Relaxed crystal structures

Ni4Ge3Si (P21/m), relaxed in r2SCAN+rVV10:
{"group": "P2_1/m", "cell": {"a": 5.269, "b": 3.397, "c": 11.46, "beta": 90.04}, "sites": [["Ni", "2e", 0.0003, 0.25, 0.0979], ["Ni", "2e", 0.4816, 0.25, 0.157], ["Ni", "2e", 0.5014, 0.25, 0.658], ["Ni", "2e", 0.9929, 0.25, 0.5981], ["Ge", "2e", 0.311, 0.25, 0.4578], ["Ge", "2e", 0.3128, 0.25, 0.9552], ["Ge", "2e", 0.8118, 0.25, 0.2905], ["Si", "2e", 0.8152, 0.25, 0.7922]]}

Ni12Ge3Se2 (I-4m2), relaxed in r2SCAN+rVV10:
{"group": "I-4m2", "cell": {"a": 3.572, "c": 32.457}, "sites": [["Ge", "2a", 0, 0, 0], ["Ni", "2b", 0, 0, 0.5], ["Ni", "4f", 0, 0.5, 0.0535], ["Ni", "4f", 0, 0.5, 0.9464], ["Ge", "4e", 0, 0, 0.1073], ["Ni", "4e", 0, 0, 0.394], ["Ni", "4f", 0, 0.5, 0.1591], ["Ni", "4f", 0, 0.5, 0.8397], ["Se", "4e", 0, 0, 0.2936], ["Ni", "2c", 0, 0.5, 0.25]]}

Ni12Ge3Te2 (I-4m2), relaxed in r2SCAN+rVV10:
{"group": "I-4m2", "cell": {"a": 3.586, "c": 34.267}, "sites": [["Ge", "2a", 0, 0, 0], ["Ni", "2b", 0, 0, 0.5], ["Ni", "4f", 0, 0.5, 0.0505], ["Ni", "4f", 0, 0.5, 0.9494], ["Ge", "4e", 0, 0, 0.1011], ["Ni", "4e", 0, 0, 0.3999], ["Ni", "4f", 0, 0.5, 0.1493], ["Ni", "4f", 0, 0.5, 0.8489], ["Te", "4e", 0, 0, 0.2986], ["Ni", "2c", 0, 0.5, 0.25]]}

Ni12Ge3Te2 (I4mm), relaxed in r2SCAN+rVV10:
{"group": "I4mm", "cell": {"a": 3.606, "c": 32.951}, "sites": [["Ge", "2a", 0, 0, 0], ["Ni", "2a", 0, 0, 0.4993], ["Ni", "4b", 0, 0.5, 0.0517], ["Ni", "4b", 0, 0.5, 0.9473], ["Ge", "2a", 0, 0, 0.1049], ["Ge", "2a", 0, 0, 0.8952], ["Ni", "2a", 0, 0, 0.396], ["Ni", "2a", 0, 0, 0.6028], ["Ni", "4b", 0, 0.5, 0.1555], ["Ni", "4b", 0, 0.5, 0.8441], ["Te", "2a", 0, 0, 0.2931], ["Te", "2a", 0, 0, 0.7098], ["Ni", "2a", 0, 0, 0.2177]]}

Ni23Ge6Se4 (C222), relaxed in r2SCAN+rVV10:
{"group": "C222", "cell": {"a": 5.097, "b": 31.263, "c": 5.127}, "sites": [["Ni", "2a", 0, 0, 0], ["Se", "8l", 0.26, 0.0413, 0.2651], ["Ni", "4g", 0, 0.0849, 0], ["Ni", "4g", 0, 0.5869, 0], ["Ni", "4h", 0, 0.0895, 0.5], ["Ni", "4h", 0, 0.5931, 0.5], ["Ni", "8l", 0.2435, 0.1428, 0.2316], ["Ge", "8l", 0.2472, 0.1427, 0.76], ["Ni", "4g", 0, 0.1998, 0], ["Ni", "4g", 0, 0.699, 0], ["Ni", "4h", 0, 0.1936, 0.5], ["Ni", "4h", 0, 0.6927, 0.5], ["Ge", "4k", 0.25, 0.25, 0.2594], ["Ni", "4k", 0.25, 0.25, 0.7271]]}

Ni11Ge3Se2 (I4/mmm), relaxed in r2SCAN+rVV10:
{"group": "I4/mmm", "cell": {"a": 3.547, "c": 32.025}, "sites": [["Ge", "2a", 0, 0, 0], ["Ni", "2b", 0, 0, 0.5], ["Ni", "8g", 0, 0.5, 0.0547], ["Ge", "4e", 0, 0, 0.1096], ["Ni", "4e", 0, 0, 0.3914], ["Ni", "8g", 0, 0.5, 0.1636], ["Se", "4e", 0, 0, 0.2903]]}

Ni11Ge3Se2 (I4/mmm), relaxed in r2SCAN+rVV10:
{"group": "I4/mmm", "cell": {"a": 3.574, "c": 31.683}, "sites": [["Ni", "2a", 0, 0, 0], ["Ge", "2b", 0, 0, 0.5], ["Ni", "8g", 0, 0.5, 0.0543], ["Ge", "4e", 0, 0, 0.1079], ["Ni", "4e", 0, 0, 0.3917], ["Ni", "8g", 0, 0.5, 0.1628], ["Se", "4e", 0, 0, 0.2908]]}

Ni23Ge6Se4 (C222), relaxed in r2SCAN+rVV10:
{"group": "C222", "cell": {"a": 5.035, "b": 32.152, "c": 5.035}, "sites": [["Ni", "2a", 0, 0, 0], ["Se", "8l", 0.2601, 0.0414, 0.2607], ["Ni", "4g", 0, 0.0861, 0], ["Ni", "4g", 0, 0.5875, 0], ["Ni", "4h", 0, 0.0877, 0.5], ["Ni", "4h", 0, 0.5906, 0.5], ["Ni", "8l", 0.2456, 0.1424, 0.2449], ["Ge", "8l", 0.248, 0.1413, 0.7524], ["Ni", "4g", 0, 0.1965, 0], ["Ni", "4g", 0, 0.6959, 0], ["Ni", "4h", 0, 0.1956, 0.5], ["Ni", "4h", 0, 0.6951, 0.5], ["Ge", "4k", 0.25, 0.25, 0.7485], ["Ni", "4k", 0.25, 0.25, 0.2523]]}

Ni23Ge6Se4 (C222), relaxed in r2SCAN:
{"group": "C222", "cell": {"a": 5.054, "b": 32.359, "c": 5.054}, "sites": [["Ni", "2a", 0, 0, 0], ["Se", "8l", 0.2576, 0.0424, 0.2581], ["Ni", "4g", 0, 0.0871, 0], ["Ni", "4g", 0, 0.5883, 0], ["Ni", "4h", 0, 0.0884, 0.5], ["Ni", "4h", 0, 0.5909, 0.5], ["Ni", "8l", 0.2459, 0.1429, 0.2452], ["Ge", "8l", 0.2485, 0.1417, 0.752], ["Ni", "4g", 0, 0.1966, 0], ["Ni", "4g", 0, 0.6961, 0], ["Ni", "4h", 0, 0.1958, 0.5], ["Ni", "4h", 0, 0.6954, 0.5], ["Ge", "4k", 0.25, 0.25, 0.7487], ["Ni", "4k", 0.25, 0.25, 0.2522]]}

Ni22Ge7Se4 (Amm2), relaxed in r2SCAN+rVV10:
{"group": "Amm2", "cell": {"a": 5.057, "b": 5.057, "c": 34.199}, "sites": [["Ge", "2a", 0, 0, 0.0002], ["Ge", "2b", 0.5, 0, 0.5], ["Ni", "2a", 0, 0, 0.5], ["Ni", "2b", 0.5, 0, 0], ["Ni", "8f", 0.2507, 0.2506, 0.0508], ["Ni", "8f", 0.2497, 0.2501, 0.9493], ["Ge", "2a", 0, 0, 0.1014], ["Ge", "2b", 0.5, 0, 0.6019], ["Ge", "2a", 0, 0, 0.8985], ["Ge", "2b", 0.5, 0, 0.3986], ["Ni", "2a", 0, 0, 0.6006], ["Ni", "2b", 0.5, 0, 0.1006], ["Ni", "2a", 0, 0, 0.3992], ["Ni", "2b", 0.5, 0, 0.8995], ["Ni", "8f", 0.2489, 0.2489, 0.1514], ["Ni", "8f", 0.2515, 0.2485, 0.8485], ["Se", "2a", 0, 0, 0.6962], ["Se", "2b", 0.5, 0, 0.1962], ["Se", "2a", 0, 0, 0.3066], ["Se", "2b", 0.5, 0, 0.8048], ["Ge", "2a", 0, 0, 0.218]]}

Ni22Ge7S4 (Amm2), relaxed in r2SCAN+rVV10:
{"group": "Amm2", "cell": {"a": 5.021, "b": 5.021, "c": 33.556}, "sites": [["Ge", "2a", 0, 0, 0], ["Ge", "2b", 0.5, 0, 0.4999], ["Ni", "2a", 0, 0, 0.5], ["Ni", "2b", 0.5, 0, -0.0001], ["Ni", "8f", 0.2505, 0.2504, 0.0521], ["Ni", "8f", 0.2498, 0.2501, 0.9479], ["Ge", "2a", 0, 0, 0.1039], ["Ge", "2b", 0.5, 0, 0.6041], ["Ge", "2a", 0, 0, 0.8958], ["Ge", "2b", 0.5, 0, 0.3959], ["Ni", "2a", 0, 0, 0.6034], ["Ni", "2b", 0.5, 0, 0.1034], ["Ni", "2a", 0, 0, 0.3964], ["Ni", "2b", 0.5, 0, 0.8966], ["Ni", "8f", 0.2492, 0.2493, 0.1562], ["Ni", "8f", 0.2514, 0.2485, 0.8437], ["S", "2a", 0, 0, 0.6959], ["S", "2b", 0.5, 0, 0.1959], ["S", "2a", 0, 0, 0.3068], ["S", "2b", 0.5, 0, 0.8047], ["Ge", "2a", 0, 0, 0.219]]}

Ni11Ge3S2 (I4/mmm), relaxed in r2SCAN+rVV10:
{"group": "I4/mmm", "cell": {"a": 3.529, "c": 31.211}, "sites": [["Ge", "2a", 0, 0, 0], ["Ni", "2b", 0, 0, 0.5], ["Ni", "8g", 0, 0.5, 0.0564], ["Ge", "4e", 0, 0, 0.1129], ["Ni", "4e", 0, 0, 0.3879], ["Ni", "8g", 0, 0.5, 0.1693], ["S", "4e", 0, 0, 0.2894]]}

Ni22Ge7S4 (Cm), relaxed in r2SCAN+rVV10:
{"group": "Cm", "cell": {"a": 7.101, "b": 7.105, "c": 16.486, "beta": 96.16}, "sites": [["Ge", "2a", 0, 0, 0], ["Ge", "2a", 0.5001, 0, -0.0002], ["Ni", "4b", 0.25, 0.2501, 0], ["Ni", "2a", 0.277, 0, 0.1066], ["Ni", "2a", 0.7762, 0, 0.1066], ["Ni", "4b", 0.0266, 0.2505, 0.1066], ["Ni", "2a", 0.2235, 0, 0.8934], ["Ni", "2a", 0.7235, 0, 0.8932], ["Ni", "4b", 0.9735, 0.2499, 0.8933], ["Ge", "2a", 0.0531, 0, 0.2126], ["Ge", "2a", 0.5532, 0, 0.2133], ["Ni", "4b", 0.3028, 0.25, 0.2116], ["Ge", "2a", 0.9471, 0, 0.7868], ["Ge", "2a", 0.4467, 0, 0.7868], ["Ni", "4b", 0.1973, 0.2497, 0.7883], ["Ni", "2a", 0.3297, 0, 0.3193], ["Ni", "2a", 0.8297, 0, 0.3193], ["Ni", "4b", 0.0799, 0.2479, 0.3202], ["Ni", "2a", 0.1703, 0, 0.6801], ["Ni", "2a", 0.6705, 0, 0.6808], ["Ni", "4b", 0.9203, 0.25, 0.6801], ["S", "4b", 0.3499, 0.25, 0.4003], ["S", "4b", 0.1509, 0.2514, 0.6024], ["Ge", "2a", 0.1121, 0, 0.4504]]}

Ni24Ge7S6 (P1), relaxed in r2SCAN+rVV10:
{"group": "P1", "cell": {"a": 5.028, "b": 7.946, "c": 12.927, "alpha": 93.51, "beta": 84.42, "gamma": 71.51}, "sites": [["Ni", "1a", 0.3333, 0.8333, 0], ["Ni", "1a", 0.6659, 0.1658, -0.0001], ["Ni", "1a", -0.0007, 0.4995, 0.0004], ["Ni", "1a", 0.1671, 0.1657, -0.0002], ["Ni", "1a", 0.4993, 0.4996, 0.0007], ["Ni", "1a", 0.8321, 0.8334, -0.0001], ["Ge", "1a", 0.9539, 0.0224, 0.1371], ["Ge", "1a", 0.2878, 0.3543, 0.1371], ["Ge", "1a", 0.6199, 0.6905, 0.1371], ["Ge", "1a", 0.0451, 0.9767, 0.8628], ["Ge", "1a", 0.3787, 0.3102, 0.8631], ["Ge", "1a", 0.7119, 0.6433, 0.8632], ["Ni", "1a", 0.4543, 0.0222, 0.1354], ["Ni", "1a", 0.7897, 0.3533, 0.1338], ["Ni", "1a", 0.1202, 0.6902, 0.1338], ["Ni", "1a", 0.5446, 0.9768, 0.8652], ["Ni", "1a", 0.8774, 0.3109, 0.8657], ["Ni", "1a", 0.2111, 0.6438, 0.866], ["Ni", "1a", 0.2397, 0.8778, 0.2745], ["Ni", "1a", 0.5763, 0.2128, 0.2745], ["Ni", "1a", 0.9098, 0.5444, 0.2692], ["Ni", "1a", 0.0718, 0.2124, 0.2753], ["Ni", "1a", 0.4098, 0.5444, 0.2692], ["Ni", "1a", 0.7437, 0.8784, 0.2753], ["Ni", "1a", 0.423, 0.7864, 0.7273], ["Ni", "1a", 0.7573, 0.1208, 0.7269], ["Ni", "1a", 0.0912, 0.455, 0.7274], ["Ni", "1a", 0.2571, 0.1208, 0.7271], ["Ni", "1a", 0.5901, 0.4544, 0.7267], ["Ni", "1a", 0.9247, 0.7868, 0.7267], ["S", "1a", 0.374, 0.0623, 0.3767], ["S", "1a", 0.7035, 0.4044, 0.374], ["S", "1a", 0.0462, 0.7194, 0.374], ["S", "1a", 0.6223, 0.9359, 0.628], ["S", "1a", 0.9581, 0.2726, 0.6279], ["S", "1a", 0.2909, 0.6038, 0.6263], ["Ge", "1a", 0.8542, 0.0723, 0.436]]}

Ni23Ge6Se4 (Amm2), relaxed in r2SCAN+rVV10:
{"group": "Amm2", "cell": {"a": 5.016, "b": 5.014, "c": 32.24}, "sites": [["Ge", "2a", 0, 0, 0], ["Ge", "2b", 0.5, 0, 0.4997], ["Ni", "2a", 0, 0, 0.4995], ["Ni", "2b", 0.5, 0, -0.0005], ["Ni", "8f", 0.2507, 0.2507, 0.054], ["Ni", "8f", 0.2498, 0.2499, 0.9452], ["Ge", "2a", 0, 0, 0.1082], ["Ge", "2b", 0.5, 0, 0.6095], ["Ge", "2a", 0, 0, 0.8909], ["Ge", "2b", 0.5, 0, 0.3909], ["Ni", "2a", 0, 0, 0.6075], ["Ni", "2b", 0.5, 0, 0.1075], ["Ni", "2a", 0, 0, 0.3917], ["Ni", "2b", 0.5, 0, 0.8917], ["Ni", "8f", 0.2495, 0.2495, 0.1623], ["Ni", "8f", 0.2511, 0.249, 0.8372], ["Se", "2a", 0, 0, 0.7103], ["Se", "2b", 0.5, 0, 0.2103], ["Se", "2a", 0, 0, 0.292], ["Se", "2b", 0.5, 0, 0.7908], ["Ni", "2a", 0, 0, 0.2218]]}

Ni23Ge6Te4 (Amm2), relaxed in r2SCAN+rVV10:
{"group": "Amm2", "cell": {"a": 5.077, "b": 5.077, "c": 33.096}, "sites": [["Ge", "2a", 0, 0, 0.0003], ["Ge", "2b", 0.5, 0, 0.5], ["Ni", "2a", 0, 0, 0.4999], ["Ni", "2b", 0.5, 0, -0.0001], ["Ni", "8f", 0.2508, 0.2508, 0.0522], ["Ni", "8f", 0.2498, 0.2499, 0.9477], ["Ge", "2a", 0, 0, 0.1042], ["Ge", "2b", 0.5, 0, 0.6056], ["Ge", "2a", 0, 0, 0.8955], ["Ge", "2b", 0.5, 0, 0.3955], ["Ni", "2a", 0, 0, 0.6035], ["Ni", "2b", 0.5, 0, 0.1035], ["Ni", "2a", 0, 0, 0.3963], ["Ni", "2b", 0.5, 0, 0.8964], ["Ni", "8f", 0.2489, 0.2489, 0.1558], ["Ni", "8f", 0.2517, 0.2484, 0.8444], ["Te", "2a", 0, 0, 0.7086], ["Te", "2b", 0.5, 0, 0.2086], ["Te", "2a", 0, 0, 0.294], ["Te", "2b", 0.5, 0, 0.7921], ["Ni", "2a", 0, 0, 0.2186]]}

Ni23Ge6Se4 (Cm), relaxed in r2SCAN+rVV10:
{"group": "Cm", "cell": {"a": 32.456, "b": 3.544, "c": 7.087, "beta": 96.27}, "sites": [["Ge", "2a", 0, 0, 0], ["Ge", "2a", 0, 0, 0.5002], ["Ge", "2a", 0.1085, 0, 0.0544], ["Ge", "2a", 0.1093, 0, 0.5548], ["Ge", "2a", 0.8911, 0, 0.9457], ["Ge", "2a", 0.8911, 0, 0.4455], ["Ni", "2a", 0.4997, 0, 0.2498], ["Ni", "2a", 0.4996, 0, 0.75], ["Ni", "2a", 0.6076, 0, 0.305], ["Ni", "2a", 0.6076, 0, 0.8028], ["Ni", "2a", 0.3919, 0, 0.1961], ["Ni", "2a", 0.3918, 0, 0.6959], ["Ni", "2a", 0.0541, 0, 0.2773], ["Ni", "2a", 0.0541, 0, 0.777], ["Ni", "2a", 0.5541, 0, 0.0271], ["Ni", "2a", 0.5541, 0, 0.5272], ["Ni", "2a", 0.9454, 0, 0.2229], ["Ni", "2a", 0.9453, 0, 0.7227], ["Ni", "2a", 0.4453, 0, 0.9728], ["Ni", "2a", 0.4454, 0, 0.4727], ["Ni", "2a", 0.1622, 0, 0.3333], ["Ni", "2a", 0.1622, 0, 0.8292], ["Ni", "2a", 0.6615, 0, 0.0809], ["Ni", "2a", 0.6632, 0, 0.5817], ["Ni", "2a", 0.8374, 0, 0.1687], ["Ni", "2a", 0.8372, 0, 0.6687], ["Ni", "2a", 0.3373, 0, 0.9174], ["Ni", "2a", 0.3373, 0, 0.42], ["Se", "2a", 0.7108, 0, 0.3525], ["Se", "2a", 0.7108, 0, 0.8585], ["Se", "2a", 0.292, 0, 0.146], ["Se", "2a", 0.2912, 0, 0.6457], ["Ni", "2a", 0.2215, 0, 0.1107]]}
